Relaxed surfaces of CuNbO4 (P2/c)

Miller indices refer to the conventional cell with roughly a = 4.8 Å, b = 5.3 Å, c = 5.2 Å, beta = 84.0°. A slab's termination, or an adsorbate's site, needn't be the most stable one. Unless it was free, the lattice is the bulk crystal's, which may come from another functional.

A (100) slab (4 Cu, 4 Nb and 16 O atoms), relaxed in r2SCAN with the first 10 atoms held:
24
Lattice="5.2865 0 0 0 5.3677 0 0 0 23.954" pbc="T T F"
O 4.974 0.569 9.498
O 2.331 4.798 9.498
O 2.14 2.221 9.608
O 4.784 3.147 9.608
Cu 4.308 1.801 10.727
Cu 1.665 3.567 10.727
O 1.19 2.221 11.845
O 3.833 3.147 11.845
O 3.643 0.569 11.956
O 0.999 4.798 11.956
Cu 1.645 3.969 7.014
O 0.776 2.394 7.134
O 2.585 0.181 7.205
O 3.24 3.142 7.167
O 0.161 4.988 7.314
Nb 1.263 1.123 8.379
Nb 3.966 4.313 8.447
Nb 2.008 1.054 13.006
Nb 4.71 4.246 13.074
O 0.526 0.38 14.139
O 3.389 5.187 14.248
O 2.733 2.225 14.286
O 5.197 2.975 14.319
Cu 4.328 1.399 14.439

A (100) slab with H added as an adsorbate (4 Cu, 1 H, 4 Nb and 16 O atoms, net moment 1 μB), relaxed in r2SCAN with the first 7 atoms held:
25
Lattice="5.2865 0 0 0 5.3677 0 0 0 23.954" pbc="T T F"
Cu 1.645 3.969 7.015
O 0.776 2.394 7.134
O 2.585 0.181 7.206
O 3.24 3.142 7.168
O 0.161 4.988 7.315
Nb 1.263 1.123 8.38
Nb 3.966 4.313 8.448
O 4.887 0.699 9.337
O 4.928 3.289 9.607
O 2.319 4.691 9.576
O 2.171 2.126 9.729
Cu 4.267 1.909 10.653
Cu 1.666 3.484 10.821
H 3.832 4.272 11.656
O 3.59 0.645 11.86
O 4.036 3.385 12.044
O 1.266 4.684 12.154
O 1.171 2.285 12.261
Nb 2.258 0.921 13.055
Nb 0.036 3.787 13.519
O 3.792 4.831 14.217
O 3.152 1.874 14.428
O 0.916 5.333 14.425
Cu 4.692 0.983 14.625
O 0.366 2.52 14.798

A (100) slab with H added as an adsorbate (4 Cu, 1 H, 4 Nb and 16 O atoms, net moment 1 μB), relaxed in r2SCAN with the first 7 atoms held:
25
Lattice="5.2865 0 0 0 5.3677 0 0 0 23.954" pbc="T T F"
Cu 1.645 3.969 7.015
O 0.776 2.394 7.134
O 2.585 0.181 7.206
O 3.24 3.142 7.168
O 0.161 4.988 7.315
Nb 1.263 1.123 8.38
Nb 3.966 4.313 8.448
O 4.861 0.711 9.317
O 2.269 4.735 9.48
O 4.777 3.308 9.736
O 2.096 2.136 9.763
Cu 4.189 1.791 10.689
Cu 1.613 3.61 10.749
O 1.025 4.968 11.825
O 3.641 0.426 11.945
O 3.58 2.993 12.135
O 0.943 2.536 12.17
Nb 4.744 4.265 12.823
Nb 2.08 1.206 12.93
O 0.642 0.395 14.018
O 3.615 5.039 14.272
Cu 4.405 1.289 14.471
O 2.733 1.978 14.491
O 5.132 3.008 14.528
H 4.652 3.49 15.219

A (100) slab with H added as an adsorbate (4 Cu, 1 H, 4 Nb and 16 O atoms), relaxed in r2SCAN with the first 7 atoms held:
25
Lattice="5.2865 0 0 0 5.3677 0 0 0 23.954" pbc="T T F"
Cu 1.645 3.969 7.015
O 0.776 2.394 7.134
O 2.585 0.181 7.206
O 3.24 3.142 7.168
O 0.161 4.988 7.315
Nb 1.263 1.123 8.38
Nb 3.966 4.313 8.448
O 4.898 0.674 9.385
O 2.317 4.767 9.538
O 2.181 2.199 9.614
O 4.821 3.22 9.645
Cu 4.323 1.809 10.729
Cu 1.707 3.538 10.758
O 3.729 0.497 11.941
O 1.238 2.225 11.942
O 1.118 4.741 12.048
O 3.886 3.086 12.052
Nb 4.72 4.412 12.976
Nb 2.111 1.078 13.097
O 0.604 0.465 14.162
O 3.465 5.234 14.287
O 2.697 2.27 14.409
Cu 4.388 1.484 14.581
O 5.266 3.137 14.564
H 0.93 3.065 14.779

A (100) slab with H added as an adsorbate (4 Cu, 1 H, 4 Nb and 16 O atoms, net moment 1 μB), relaxed in r2SCAN with the first 7 atoms held:
25
Lattice="5.2865 0 0 0 5.3677 0 0 0 23.954" pbc="T T F"
Cu 1.645 3.969 7.015
O 0.776 2.394 7.134
O 2.585 0.181 7.206
O 3.24 3.142 7.168
O 0.161 4.988 7.315
Nb 1.263 1.123 8.38
Nb 3.966 4.313 8.448
O 4.878 0.675 9.407
O 2.314 4.75 9.478
O 2.096 2.143 9.686
O 4.739 3.193 9.683
Cu 1.724 3.594 10.745
Cu 4.281 1.785 10.754
O 3.744 0.483 11.925
O 1.195 4.901 11.861
O 0.972 2.497 12.042
O 3.638 2.955 12.038
Nb 2.164 1.214 12.936
Nb 4.997 4.103 12.937
O 0.638 0.4 13.928
O 3.415 4.983 14.104
O 2.718 2.068 14.441
O 0.001 3.112 14.41
Cu 4.467 1.393 14.515
H 3.039 4.399 14.777

A (100) slab with H added as an adsorbate (4 Cu, 1 H, 4 Nb and 16 O atoms, net moment 1 μB), relaxed in r2SCAN with the first 7 atoms held:
25
Lattice="5.2865 0 0 0 5.3677 0 0 0 23.954" pbc="T T F"
Cu 1.645 3.969 7.015
O 0.776 2.394 7.134
O 2.585 0.181 7.206
O 3.24 3.142 7.168
O 0.161 4.988 7.315
Nb 1.263 1.123 8.38
Nb 3.966 4.313 8.448
O 4.896 0.657 9.42
O 2.33 4.754 9.529
O 2.175 2.177 9.614
O 4.836 3.163 9.589
Cu 4.327 1.829 10.719
Cu 1.774 3.532 10.769
O 3.754 0.59 11.922
O 3.921 3.129 11.932
O 1.309 2.249 11.981
O 1.177 4.743 12.004
Nb 2.087 0.91 12.966
Nb 4.81 4.226 13.161
O 0.61 0.374 14.118
O 3.364 5.08 14.167
O 2.662 2.118 14.536
O 5.274 3.059 14.456
Cu 4.412 1.405 14.591
H 2.479 3.063 14.633

A (100) slab (4 Cu, 4 Nb and 16 O atoms), relaxed in r2SCAN with the first 7 atoms held:
24
Lattice="5.2865 0 0 0 5.3677 0 0 0 23.954" pbc="T T F"
Cu 1.645 3.969 7.015
O 0.776 2.394 7.134
O 2.585 0.181 7.206
O 3.24 3.142 7.168
O 0.161 4.988 7.315
Nb 1.263 1.123 8.38
Nb 3.966 4.313 8.448
O 4.894 0.659 9.415
O 2.33 4.75 9.527
O 2.174 2.17 9.618
O 4.838 3.165 9.593
Cu 4.331 1.826 10.713
Cu 1.765 3.528 10.773
O 3.754 0.562 11.899
O 3.891 3.117 11.939
O 1.201 2.254 11.967
O 1.216 4.722 12.031
Nb 2.181 1.04 12.976
Nb 4.926 4.113 13.146
O 0.717 0.301 14.141
O 3.595 5.087 14.222
O 2.901 2.094 14.353
O 0.08 2.881 14.428
Cu 4.509 1.29 14.468
